Relaxed structures: P63/mmc Ti(0001) on P-6m2 NbN(10-11)

6 cells of Ti(0001) on 4 of NbN(10-11), with [11-20] along [1-210]; the film is strained by +1.0% and +0.6% in the plane and −0.4% along its normal. The learned potential PET-MAD placed the film on the substrate, for up to three pairs of terminations. DFT then relaxed up to 6 Å on each side of the interface, with the rest of the substrate held and the rest of the film rigid, and the same atoms of each slab alone.

The strained slab of P63/mmc Ti(0001) alone (Ti30), relaxed in r2SCAN+rVV10:
30
Lattice="2.9481 0 0 0 15.3732 0 0 0 22.4" pbc="T T F"
Ti 0.734 0.101 6.723
Ti 2.216 2.662 6.721
Ti 0.747 5.225 6.721
Ti 2.221 7.789 6.723
Ti 0.739 10.349 6.721
Ti 2.207 12.913 6.722
Ti 2.211 0.954 8.864
Ti 0.742 3.516 8.862
Ti 2.221 6.078 8.862
Ti 0.751 8.641 8.864
Ti 2.219 11.202 8.862
Ti 0.739 13.764 8.864
Ti 0.741 0.087 11.204
Ti 2.215 2.649 11.204
Ti 0.741 5.211 11.204
Ti 2.215 7.773 11.204
Ti 0.741 10.335 11.204
Ti 2.215 12.898 11.204
Ti 2.21 0.945 13.552
Ti 0.736 3.507 13.552
Ti 2.21 6.069 13.552
Ti 0.736 8.632 13.552
Ti 2.21 11.194 13.552
Ti 0.736 13.756 13.552
Ti 0.735 0.09 15.712
Ti 2.209 2.652 15.712
Ti 0.735 5.214 15.712
Ti 2.209 7.776 15.712
Ti 0.735 10.339 15.712
Ti 2.209 12.901 15.712
